Relaxed structures from a DFT study of the gas-phase reaction MoOF4 + Si(NH2)3 → MoOF3 + SiF(NH2)3; second reactant: a molecular model of a K centre, surface modeled: silicon nitride

They can include metastable forms and fragments. Learned potentials proposed many of the starting structures.

The products' complex (4 F, 6 H, 1 Mo, 3 N, 1 O and 1 Si atoms, doublet), relaxed in ωB97X-D3(BJ):
16
pbc="F F F"
Mo -0.027 0.941 -1.551
F 1.805 0.485 -1.9
F -1.71 0.517 -0.678
F 1.388 -1.095 2.011
F -0.572 -0.043 -3.061
O -0.129 2.553 -1.865
N 0.295 -1.341 -0.493
H -0.453 -1.967 -0.756
H 1.178 -1.619 -0.902
Si 0.239 -0.571 1.039
N -1.224 -0.629 1.845
H -1.334 -1.031 2.761
H -2.078 -0.346 1.39
N 0.693 1.078 0.552
H 0.236 1.81 1.086
H 1.693 1.259 0.522
